Relaxed structures: AuV on amorphous ZrO2

The learned potential PET-MAD made the oxide and the electrode by melting and quenching. DFT then relaxed the atoms toward forces of 0.1 eV/Å.

A periodic stack of oxide and electrode (Au40O84V39Zr42), relaxed in r2SCAN:
205
Lattice="10.5 0 0 0 10.5 0 0 0 26.6561" pbc="T T T"
O 8.428 6.356 0.062
Zr 2.728 8.055 0.105
Zr 2.317 2.514 0.15
Zr 7.85 3.146 0.442
Zr 10.29 0.021 0.477
Zr 10.303 5.482 0.544
O 3.65 4.112 0.727
O 8.884 1.422 0.882
O 1.591 6.541 0.912
O 6.412 9.948 0.945
O 3.711 1.264 1.045
O 4.21 6.661 1.043
O 1.133 3.94 1.372
O 6.417 4.546 1.478
O 6.778 7.465 1.545
O 3.585 9.222 1.545
O 1.154 1.318 1.669
O 6.611 2.005 1.741
O 9.047 4.195 1.878
O 9.296 9.536 2.017
Zr 2.817 5.316 2.133
O 9.798 6.717 2.175
Zr 7.673 0.374 2.45
Zr 7.852 5.973 2.506
Zr 5.088 8.161 2.514
Zr 2.775 0.401 2.705
Zr 0.211 2.899 3.103
Zr 5.921 3.219 3.216
O 1.425 9.226 3.334
O 4.339 4.529 3.354
O 3.553 6.973 3.493
Zr 10.109 8.226 3.531
O 4.3 1.789 3.576
O 6.429 9.454 3.607
O 9.272 1.529 3.658
O 1.768 4.261 3.751
O 6.098 6.922 3.879
O 7.301 4.518 3.966
O 3.915 9.669 4.058
O 6.794 1.423 4.2
O 1.708 1.625 4.176
O 8.595 6.92 4.307
O 8.911 9.445 4.746
O 9.928 4.143 4.773
O 0.904 7.015 4.772
Zr 2.556 8.206 4.888
Zr 5.19 0.412 5.03
Zr 3.316 3.201 4.965
Zr 4.928 5.787 5.132
Zr 7.255 8.16 5.237
O 5.246 3.752 5.441
Zr 8.486 0.906 5.543
Zr 1.031 5.077 5.685
O 3.063 5.35 5.71
Zr 8.182 4.543 5.825
O 3.757 1.384 6.062
O 4.382 7.765 6.055
O 1.902 9.554 6.179
O 6.746 10.118 6.175
Zr 1.692 1.001 6.335
O 7.849 2.712 6.257
O 1.757 3.217 6.277
O 6.767 6.165 6.285
O 10.197 1.238 6.498
Au 10.039 5.87 7.787
Au 9.113 8.39 7.755
V 4.697 8.066 7.866
V 6.831 6.994 8.051
V 6.698 9.307 8.085
V 9.818 1.673 8.425
Au 7.131 1.429 8.471
Au 1.077 8.674 8.664
Au 8.63 3.923 8.938
Au 2.135 6.12 8.926
Au 1.772 0.808 9.081
Au 1.041 3.635 9.102
Au 4.581 0.352 9.214
V 9.437 0.088 9.411
Au 4.751 5.993 9.488
Au 5.97 3.529 9.676
V 3.378 2.709 10.129
Au 3.339 8.6 10.21
Au 7.456 5.916 10.464
V 6.119 8.23 10.46
V 8.533 8.527 10.575
V 6.845 10.489 10.651
V 8.009 2.126 10.936
Au 0.363 7.081 10.975
V 0.499 1.843 11.212
V 0.815 9.701 11.156
V 1.997 4.551 11.406
V 2.868 0.44 11.532
Au 9.692 4.403 11.531
V 5.201 1.811 11.622
Au 4.688 4.45 11.902
V 9.145 0.219 12.071
Au 3.267 6.814 12.212
Au 4.95 9.553 12.503
V 8.808 6.692 12.645
V 2.951 2.567 12.715
V 7.274 3.858 12.742
Au 6.084 6.702 12.793
V 7.479 9.024 12.954
V 6.888 1.056 13.187
V 2.224 9.085 13.214
V 9.074 2.398 13.297
V 0.91 6.11 13.297
V 10.094 8.803 13.294
V 0.994 0.845 13.421
V 0.864 3.577 13.375
V 3.118 4.75 14.062
V 3.739 0.704 14.16
Au 5.172 2.893 14.312
V 9.316 4.998 14.301
V 8.515 10.375 14.871
Au 6.656 5.118 15.093
Au 2.901 7.21 15.091
Au 8.221 7.596 15.12
Au 5.488 8.153 15.097
V 0.3 7.197 15.211
V 2.488 2.706 15.366
V 6.271 0.167 15.522
Au 10.452 2.322 15.537
Au 7.686 2.532 15.526
V 3.372 9.838 15.514
Au 0.648 9.92 15.544
V 1.219 4.914 15.688
Au 3.88 4.976 16.611
Au 9.402 5.605 16.921
Au 4.119 1.42 17.01
V 9.348 0.549 17.232
Au 6.183 6.521 17.433
Au 7.47 9.126 17.434
Au 1.711 6.661 17.63
Au 10.03 8.458 17.703
Au 4.763 9.052 17.838
Au 6.896 1.379 17.945
Au 1.374 1.693 17.893
Au 2.124 9.481 17.922
Au 9.465 3.081 17.997
Au 5.24 3.527 18.459
V 7.574 4.655 18.633
V 8.563 6.77 19.197
O 10.157 6.73 20.185
O 7.321 7.603 20.231
O 8.149 0.528 20.32
O 3.238 1.104 20.343
O 8.09 5.046 20.31
O 1.51 4.418 20.412
O 2.81 7.62 20.716
Zr 1.676 2.351 20.813
Zr 3.39 9.585 20.827
O 5.042 5.555 20.851
O 1.395 9.939 20.906
O 5.363 10.442 20.943
Zr 5.043 1.999 20.987
Zr 3.066 5.608 21.11
Zr 7.189 9.488 21.085
O 10.138 2.732 21.16
Zr 10.124 4.951 21.319
Zr 0.521 8.254 21.45
O 3.443 3.28 21.457
O 6.841 2.756 21.735
Zr 6.698 6.159 21.681
O 9.128 8.762 21.848
Zr 8.545 1.683 21.898
O 1.151 6.467 22.275
O 5.916 7.954 22.443
O 8.888 5.902 22.595
O 7.542 0.008 22.832
O 3.42 9.513 22.946
O 1.827 1.7 23.023
O 4.925 2.024 23.093
O 0.54 4.229 23.099
O 3.27 5.175 23.056
O 6.599 5.185 23.402
O 9.805 0.96 23.476
O 0.651 9.085 23.527
Zr 3.294 3.115 23.643
O 8.512 3.162 23.667
Zr 9.098 9.503 23.789
Zr 6.45 3.187 23.939
Zr 1.625 5.818 24.123
Zr 4.838 8.308 24.14
Zr 10.444 2.736 24.328
Zr 2.096 10.417 24.334
O 8.152 7.7 24.458
Zr 8.429 5.69 24.579
O 4.702 4 24.919
O 3.062 7.123 24.942
O 1.871 3.835 25.144
O 6.136 9.54 25.062
O 3.384 1.575 25.204
O 10.489 6.134 25.221
O 3.697 9.57 25.493
O 5.769 7.022 25.55
O 0.801 1.356 25.696
O 6.496 1.904 25.665
O 7.073 4.418 25.662
O 8.93 9.662 25.888
O 9.579 3.799 25.955
Zr 5.177 0.517 26.268
Zr 7.357 8.279 26.348
O 1.26 9.348 26.281
Zr 5.243 5.21 26.453

A periodic stack of oxide and electrode (Au40O84V39Zr42), relaxed in r2SCAN:
205
Lattice="10.5 0 0 0 10.5 0 0 0 26.9446" pbc="T T T"
Zr 6.627 8.753 0.153
Zr 4.034 0.305 0.342
Zr 8.165 2.051 0.262
O 0.208 5.713 0.433
Zr 3.936 3.542 0.6
O 7.4 0.115 0.803
O 7.421 3.995 0.867
Zr 9.86 7.379 1.04
O 5.724 7.043 1.103
O 2.166 0.331 1.195
O 2.034 3.268 1.322
O 9.946 2.91 1.416
O 4.961 9.39 1.417
O 2.389 8.177 1.478
O 10.294 9.761 1.524
O 4.729 1.845 1.676
O 4.509 4.907 1.915
O 8.775 5.887 2.302
Zr 4.097 7.637 2.299
O 8.167 8.321 2.344
O 7.832 1.904 2.504
Zr 8.459 10.273 2.535
Zr 8.321 3.996 2.802
Zr 1.464 9.469 2.779
Zr 1.044 2.699 2.956
O 0.232 7.715 3.174
Zr 5.793 1.537 3.527
O 2.789 6.283 3.486
O 1.044 0.847 3.664
O 3.393 9.084 3.694
O 6.69 10.269 3.687
O 6.224 3.615 3.764
O 10.202 3.916 3.811
O 2.738 3.401 3.938
Zr 4.259 4.843 3.897
Zr 8.748 7.01 4.041
O 5.252 6.684 4.079
O 9.229 10.328 4.418
O 8.141 5.062 4.668
O 4.114 1.135 4.809
Zr 1.599 7.075 4.881
O 1.319 9.204 5.189
O 7.542 8.038 5.343
O 6.812 1.624 5.431
O 10.193 6.482 5.383
Zr 3.501 9.78 5.628
O 0.82 2.531 5.691
Zr 7.501 10.199 5.712
Zr 0.243 0.446 5.75
O 4.572 3.85 5.784
Zr 10.237 4.413 5.848
Zr 2.914 2.557 5.869
Zr 6.929 3.681 5.889
O 1.866 5.325 5.97
Zr 5.623 7.323 5.957
O 3.38 7.619 6.053
O 5.448 9.421 6.107
O 8.768 3.4 6.592
O 6.301 5.496 6.628
O 2.314 0.638 6.713
O 9.145 0.117 6.841
V 3.026 6.095 7.39
V 4.673 4.839 7.554
Au 2.483 3.661 8.479
Au 8.147 6.595 8.549
Au 5.987 2.602 8.574
V 2.381 0.851 8.811
Au 0.205 5.502 8.849
Au 5.201 7.181 8.81
Au 4.992 10.454 8.988
Au 0.108 2.585 9.222
Au 2.532 8.388 9.331
Au 10.141 8.35 9.479
Au 8.292 1.056 9.566
Au 8.296 4.075 9.639
Au 7.306 8.956 9.592
V 0.955 0.162 9.771
V 3.1 5.799 10.203
Au 3.979 3.025 10.707
V 1.397 4.244 11.01
V 4.98 8.485 11.041
Au 5.688 5.551 11.141
V 1.065 6.676 11.099
Au 6.621 2.819 11.339
Au 3.357 0.173 11.351
Au 8.81 6.23 11.407
V 6.322 0.168 11.483
V 8.652 9.936 11.754
Au 10.327 1.596 11.951
Au 0.839 9.448 12.204
V 7.015 8.014 12.256
V 3.12 4.96 12.44
V 8.813 3.832 12.636
Au 2.933 7.606 12.57
Au 2.345 2.412 12.894
V 5.07 1.494 13.213
V 4.939 9.295 13.234
V 7.981 1.8 13.361
Au 0.5 5.353 13.351
V 9.13 8.202 13.387
V 5.175 6.577 13.479
Au 6.032 4.02 13.76
V 8.093 5.983 14.093
V 7.352 10.267 14.095
Au 2.672 10.438 14.275
V 9.835 10.385 14.422
Au 0.111 2.695 14.539
Au 1.07 8.114 14.821
V 6.575 7.977 14.897
V 4.046 2.396 14.974
V 8.402 4.029 15.012
Au 3.012 5.3 15.163
V 3.824 7.855 15.209
V 5.007 10.211 15.459
V 6.287 2.038 15.649
V 5.714 5.67 15.823
V 8.996 8.373 15.789
V 8.599 1.613 15.969
Au 10.251 5.838 16
Au 1.911 1.736 16.389
V 7.698 6.309 16.628
V 7.255 10.165 16.605
V 2.648 9.291 16.859
Au 4.498 3.702 17.248
V 5.274 8.246 17.202
Au 10.103 10.283 17.274
V 4.255 0.72 17.416
Au 7.497 3.761 17.449
Au 1.746 4.471 17.652
V 3.225 6.83 17.659
Au 0.595 7.747 17.867
Au 10.254 2.638 18.075
Au 8.069 8.158 18.367
Au 5.87 6.021 18.53
Au 7.882 1.247 18.616
Au 1.815 0.379 18.864
V 3.453 8.703 19.033
Au 5.807 10.054 19.141
V 5.345 2.323 19.287
V 3.102 2.598 19.256
O 3.066 6.863 19.706
O 6.175 3.709 20.314
Zr 1.397 5.499 20.297
O 8.318 8.61 20.561
O 2.238 3.544 20.723
O 10.145 4.477 20.909
O 4.276 2.029 20.971
O 8.767 2.056 20.959
O 3.104 9.139 21.012
Zr 0.425 2.459 21.088
O 0.617 7.214 21.081
O 0.212 0.413 21.16
Zr 8.59 10.451 21.384
Zr 7.832 3.771 21.477
Zr 4.388 4.076 21.588
O 5.371 6.101 21.586
Zr 4.536 0.133 21.672
Zr 9.225 7.25 21.702
Zr 3.733 7.289 21.817
O 6.587 0.09 21.931
O 2.683 5.542 22.019
Zr 1.358 9.486 22.274
O 8.04 5.645 22.352
O 9.854 9.023 22.471
O 2.72 0.402 22.755
O 6.138 3.723 22.835
O 0.933 2.289 23.092
O 4.928 8.888 23.098
O 8.894 3.253 23.229
O 2.357 8.049 23.329
O 7.527 8.209 23.264
O 8.525 0.404 23.513
Zr 6.367 6.604 23.541
O 4.985 1.149 23.684
O 3.6 3.506 23.651
O 4.308 6.444 23.767
O 9.761 6.891 23.801
Zr 6.545 10.202 24.038
Zr 9.223 4.957 24.242
Zr 2.699 1.698 24.286
O 0.464 10.246 24.326
Zr 9.872 1.738 24.388
Zr 2.602 5.44 24.498
Zr 9.394 8.781 24.522
Zr 5.598 2.938 24.634
O 0.688 4.8 24.667
O 7.341 5.338 24.912
Zr 3.855 8.323 24.928
O 7.033 1.859 25.465
O 5.81 7.386 25.486
O 7.761 9.403 25.488
O 1.221 1.91 25.682
O 2.765 10.094 25.669
O 9.353 3.386 25.765
O 2.805 6.94 25.781
O 5.27 9.827 25.814
O 4.079 1.997 25.999
O 2.641 4.293 26.134
O 5.251 4.355 26.113
O 10.489 8.477 26.249
O 9.547 0.845 26.283
Zr 0.832 10.339 26.565
Zr 0.674 3.913 26.761
Zr 6.649 5.674 26.904
O 8.147 7.148 26.872

A periodic stack of oxide and electrode (Au40O84V39Zr42), relaxed in r2SCAN:
205
Lattice="10.5 0 0 0 10.5 0 0 0 27.0009" pbc="T T T"
O 0.633 0.603 0.087
O 3.773 3.334 0.118
O 8.942 4.369 0.191
Zr 7.976 2.46 0.293
Zr 2.455 5.232 0.432
Zr 2.112 1.943 0.526
Zr 7.046 5.941 0.536
O 6.045 1.733 0.555
O 5.036 6.524 0.61
O 7.391 8.178 0.702
O 8.281 0.351 0.984
O 1.16 3.695 1.006
O 6.619 4.057 1.163
O 2.717 7.184 1.269
O 3.776 1.046 1.506
O 9.861 8.846 1.584
O 8.877 6.271 1.684
Zr 6.093 10.416 1.656
Zr 5.011 3.128 1.933
Zr 10.274 0.415 2.048
O 4.684 8.87 2.011
O 9.197 2.424 2.096
Zr 9.838 4.537 2.13
O 3.598 4.856 2.282
O 1.453 1.662 2.486
O 1.068 5.608 2.535
Zr 1.079 7.713 2.533
Zr 4.428 6.878 2.731
O 1.51 9.683 2.686
O 6.524 6.523 2.765
Zr 8.25 7.833 2.794
O 6.03 1.582 2.91
O 7.252 9.607 3.195
Zr 2.954 0.442 3.38
Zr 2.108 3.961 3.62
O 8.304 4.405 3.656
O 3.567 2.469 3.806
O 5.632 4.007 3.756
O 0.193 3.571 3.913
O 2.672 7.511 3.906
O 10.064 7.525 3.935
O 9.864 0.632 4.057
Zr 8.968 2.54 4.338
O 4.62 0.114 4.527
Zr 6.777 5.44 4.695
Zr 5.516 2.252 4.824
O 4.877 6.46 4.806
O 7.657 7.601 4.832
O 7.388 1.323 5.144
O 2.493 4.838 5.252
Zr 7.332 9.744 5.269
O 2.113 0.204 5.403
Zr 3.038 6.69 5.767
Zr 0.207 0.345 6.027
Zr 9.485 7.254 5.963
O 9.258 9.382 6.048
O 8.453 5.527 6.112
O 9.884 2.188 6.152
O 6.536 3.816 6.167
O 0.937 7.007 6.486
O 5.912 9.359 6.47
Zr 4.105 10.213 6.514
O 4.994 1.619 6.651
O 3.345 8.353 6.998
V 7.728 4.527 7.573
V 6.576 2.389 7.719
V 9.177 2.708 7.896
Au 3.471 2.6 8.275
Au 3.484 5.309 8.346
Au 1.056 3.921 8.377
V 1.15 6.745 8.383
Au 8.423 7.559 8.641
Au 0.334 0.599 8.84
V 2.74 7.942 8.804
Au 3.02 0.028 9.196
Au 5.758 0.396 9.343
V 8.323 1.06 9.45
Au 6.444 5.6 9.548
V 5.694 3.055 9.683
Au 9.699 5.442 9.796
V 7.97 3.349 10.021
Au 6.023 8.293 9.979
Au 0.095 8.584 9.989
V 1.888 2.212 10.321
V 10.281 2.869 10.463
Au 4.065 6.508 10.662
Au 8.165 9.372 11.343
Au 4.015 1.028 11.639
Au 3.576 3.878 11.637
V 10.18 0.683 11.719
Au 6.776 1.52 11.737
V 1.587 7.32 11.71
V 1.838 9.929 11.759
Au 6.307 4.248 12.071
Au 0.907 4.716 12.099
V 3.889 8.742 12.069
Au 9.148 6.621 12.259
V 1.524 1.98 12.721
V 6.176 6.914 12.688
Au 8.987 2.92 12.75
V 10.415 8.871 12.83
V 3.362 6.233 13.111
Au 6.021 10.015 13.373
V 4.224 2.492 13.807
V 3.256 0.043 13.998
Au 8.701 0.345 14.035
V 7.888 5.116 14.038
V 0.822 6.553 14.064
V 7.801 8.13 14.092
V 2.169 8.416 14.166
V 0.839 0.317 14.315
V 2.405 4.154 14.294
V 6.775 2.63 14.446
V 5.21 4.995 14.365
V 4.908 7.879 14.384
Au 10.419 3.026 15.043
Au 10.022 8.781 15.539
V 2.378 1.935 15.639
V 3.543 6.203 15.608
V 6.713 6.608 15.586
Au 5.135 0.729 15.816
Au 9.546 5.736 15.91
V 7.218 9.489 15.862
V 4.411 3.299 15.979
V 7.409 3.956 15.994
Au 2.435 9.766 16.426
Au 8.29 1.518 16.55
V 1.805 4.388 16.473
Au 1.437 7.097 16.722
Au 5.178 8.167 17.148
Au 5.233 5.223 17.457
Au 8.156 7.842 17.585
Au 0.316 2.352 17.795
Au 6.065 2.464 18.105
Au 3.106 2.384 18.187
Au 9.604 10.206 18.216
V 6.929 10.395 18.154
Au 7.808 5.235 18.402
Au 0.116 5.185 18.453
Au 4.356 10.297 18.63
Au 1.675 10.451 18.958
V 0.186 7.817 19.074
V 9.028 7.023 19.964
O 7.2 10.359 20.091
Zr 5.16 4.81 20.264
O 3.187 4.959 20.453
O 1.354 7.509 20.534
O 7.167 3.881 20.557
O 5.502 6.73 20.619
Zr 5.703 8.717 20.838
Zr 6.655 1.802 20.969
Zr 1.387 5.436 20.998
O 0.478 0.238 21.208
O 0.274 3.676 21.202
O 7.958 8.116 21.212
Zr 8.992 10.015 21.276
O 4.923 2.977 21.427
O 8.884 1.723 21.544
O 9.682 6.032 21.515
O 5.201 0.428 21.551
O 3.679 8.534 21.647
Zr 8.769 4.105 21.769
Zr 1.644 9.107 21.782
Zr 0.627 1.946 22.338
O 10.151 8.651 22.514
Zr 4.046 1.606 22.708
O 2.356 3.041 22.713
O 5.923 8.271 22.834
O 2.316 0.474 22.935
O 7.155 2.829 22.91
O 7.727 10.386 22.943
O 7.649 5.451 22.97
O 2.111 6.003 22.956
Zr 8.68 7.243 23.127
Zr 4.022 7.408 23.311
O 4.717 5.484 23.412
O 9.69 3.384 23.568
O 2.126 8.536 23.775
O 10.432 0.858 23.958
Zr 2.932 4.45 24.048
Zr 8.414 1.598 24.081
Zr 6.316 4.353 24.129
O 5.157 0.606 24.172
O 4.481 3.082 24.323
O 10.033 6.144 24.363
Zr 6.386 9.446 24.459
O 7.942 8.134 24.868
O 4.81 8.14 25.009
Zr 1.466 10.321 25.029
Zr 1.124 7.2 25.148
O 6.827 2.699 25.408
O 1.55 3.825 25.411
O 7.803 0.157 25.498
Zr 10.119 4.301 25.501
O 2.958 6.127 25.525
O 10.453 8.858 25.526
O 6.921 5.475 25.621
O 2.875 1.122 25.717
O 9.366 2.365 25.844
Zr 4.906 1.648 25.896
O 2.35 8.852 26.251
Zr 8.766 9.232 26.626
O 5.36 10.017 26.634
O 0.644 6.015 26.729
Zr 4.123 8.307 26.933

A periodic stack of oxide and electrode (Au40O84V39Zr42), relaxed in r2SCAN:
205
Lattice="10.5 0 0 0 10.5 0 0 0 27.0755" pbc="T T T"
Zr 9.339 9.539 0.362
Zr 7.513 6.079 0.476
Zr 4.286 7.735 0.465
O 3.246 0.963 0.584
O 5.532 9.366 0.569
Zr 10.486 4.485 0.671
O 9.153 2.712 0.753
O 1.707 3.134 0.86
Zr 7.057 2.702 1.131
O 2.685 8.85 1.064
O 0.578 0.417 1.162
O 7.937 8.159 1.229
O 5.724 6.632 1.398
O 10.438 8.261 1.448
O 1.401 5.559 1.524
O 5.965 1.127 1.727
O 8.515 0.072 1.877
O 3.908 4.178 1.894
O 9.062 5.7 1.897
O 6.833 4.572 1.95
Zr 1.64 7.415 2.209
Zr 6.621 9.757 2.335
Zr 2.68 0.132 2.374
Zr 9.898 1.605 2.56
O 3.715 7.173 2.657
O 10.416 3.644 2.807
Zr 2.255 3.464 3.031
Zr 5.003 5.468 3.007
Zr 9.043 7.581 3.039
O 7.959 2.438 3.134
O 4.5 9.875 3.204
O 1.353 1.439 3.348
O 3.705 1.889 3.435
Zr 8.355 4.421 3.504
O 7.015 8.197 3.608
O 0.448 7.059 3.73
O 2.037 9.047 3.774
O 3.108 5.019 4.107
O 6.842 0.222 4.295
O 6.264 4.486 4.349
O 8.642 6.132 4.51
Zr 3.945 8.263 4.491
O 9.731 1.273 4.577
O 9.276 8.799 4.64
O 5.134 6.66 4.838
Zr 4.773 0.896 4.876
O 1.576 3.389 5.124
Zr 7.919 1.708 5.495
O 8.546 3.8 5.534
Zr 0.605 8.173 5.518
Zr 7.29 8.857 5.538
Zr 1.04 1.489 5.561
O 5.215 9.32 5.7
O 2.904 0.521 5.783
O 5.943 2.164 5.848
O 2.682 7.351 5.906
Zr 2.301 5.077 6
O 0.488 6.063 6.016
Zr 5.914 5.283 6.144
O 0.502 10.113 6.346
Zr 9.162 5.509 6.529
O 8.159 10.413 6.506
O 7.294 6.868 6.581
O 4.119 4.903 6.779
O 9.612 8.011 7.176
V 2.065 10.056 7.519
V 2.822 8.159 7.654
Au 9.859 2.277 7.922
V 9.694 9.962 7.881
V 8.13 7.444 8.403
Au 4.521 10.101 8.412
Au 5.221 2.256 8.544
Au 2.215 2.393 8.49
Au 7.549 4.24 8.643
Au 0.686 4.658 8.672
V 0.293 8.02 8.74
Au 7.173 10.468 8.696
Au 4.983 5.318 9.204
Au 5.73 7.945 9.713
V 9.246 6.108 9.818
Au 2.531 6.633 9.762
Au 1.002 10.499 9.815
V 8.44 8.639 10.302
Au 9.078 0.996 10.381
V 3.181 9.094 10.408
V 3.564 1.242 10.558
V 5.821 0.089 10.929
Au 5.899 3.328 10.992
V 7.009 5.913 10.98
Au 9.021 3.71 11.122
Au 3.191 4.003 11.186
V 1.238 2.248 11.325
Au 0.789 5.452 11.525
Au 0.311 8.289 11.585
Au 4.367 6.779 12.106
V 6.585 8.337 12.157
V 1.919 0.342 12.266
V 4.119 9.597 12.323
V 8.632 6.62 12.396
V 8.587 9.715 12.416
Au 7.379 1.629 12.481
V 4.398 1.75 12.856
Au 10.074 1.603 13.258
V 7.4 4.177 13.293
V 4.979 4.324 13.344
Au 2.34 7.915 13.594
Au 10.046 4.516 13.784
V 6.464 6.298 13.811
V 6.083 10.303 13.791
Au 2.079 2.424 14.008
Au 2.263 5.115 13.955
V 0.115 9.503 14.19
V 10.395 7.04 14.299
V 7.885 8.341 14.388
V 5.066 8.371 14.486
V 6.125 2.373 14.71
Au 3.032 10.366 14.721
V 8.339 0.315 14.848
V 4.237 6.318 15.066
Au 8.613 2.926 15.479
V 8.487 5.963 15.46
V 3.994 3.66 15.575
V 0.39 0.582 15.691
V 6.229 4.684 15.853
V 4.819 1.139 16.042
V 0.869 6.119 16.078
V 1.32 8.571 16.067
V 6.48 7.196 16.345
V 6.691 9.874 16.267
V 9.274 8.715 16.392
Au 1.485 2.926 16.732
Au 4.121 8.472 16.974
Au 2.622 0.408 17.486
Au 8.792 0.8 17.463
Au 6.659 2.595 17.513
Au 9.852 4.348 17.488
Au 4.241 5.592 17.639
Au 3.946 2.825 18.085
Au 7.29 5.394 18.2
Au 9.689 6.953 18.236
Au 1.985 7.166 18.271
Au 0.337 9.588 18.331
Au 5.376 0.137 18.43
Au 7.379 8.572 18.49
O 1.032 0.717 20.179
O 1.369 4.781 20.496
O 4.589 9.961 20.514
O 2.326 8.095 20.621
Zr 2.977 0.779 20.651
O 3.632 2.637 20.677
O 8.376 5.796 20.652
O 6.333 8.039 20.935
Zr 3.236 4.545 21.006
O 4.61 6.074 20.962
O 8.139 0.758 21.163
O 9.145 3.11 21.277
Zr 10.064 4.948 21.316
Zr 4.19 8.044 21.387
Zr 10.189 1.313 21.524
Zr 6.55 10.08 21.538
Zr 6.795 6.213 21.741
O 0.055 6.75 22.226
Zr 1.108 8.394 22.184
O 5.849 1.285 22.3
O 6.404 4.32 22.341
O 10.273 9.902 22.299
Zr 7.384 2.495 22.361
O 2.625 10.238 22.377
O 1.147 2.292 22.565
O 5.109 9.137 22.936
O 2.961 4.689 22.976
O 2.848 7.795 23.206
O 7.607 9.268 23.209
O 10.167 4.505 23.378
O 5.489 6.671 23.537
O 8.992 1.409 23.624
O 8.03 6.246 23.618
Zr 1.453 3.636 23.992
Zr 3.486 9.715 24.157
Zr 9.316 9.879 24.157
O 7.326 3.108 24.298
O 0.134 8.297 24.319
Zr 10.038 6.333 24.424
Zr 6.555 4.98 24.593
Zr 3.473 6.242 24.584
Zr 6.335 8.437 24.639
O 1.504 5.662 24.857
O 4.654 4.646 25.111
O 5.254 10.347 25.098
O 2.142 0.112 25.264
O 4.169 8.093 25.419
O 2.661 2.813 25.484
Zr 8.703 2.344 25.561
O 8.195 8.998 25.697
O 0.146 3.123 25.757
O 9.928 0.483 25.908
O 6.552 6.768 25.901
O 9.586 5.898 26.389
O 7.275 1.331 26.546
Zr 1.374 1.408 26.549
O 7.508 4.27 26.474
O 3.416 6.037 26.747
Zr 5.169 0.798 26.866
Zr 3.593 3.96 26.934
O 5.237 2.857 27.038
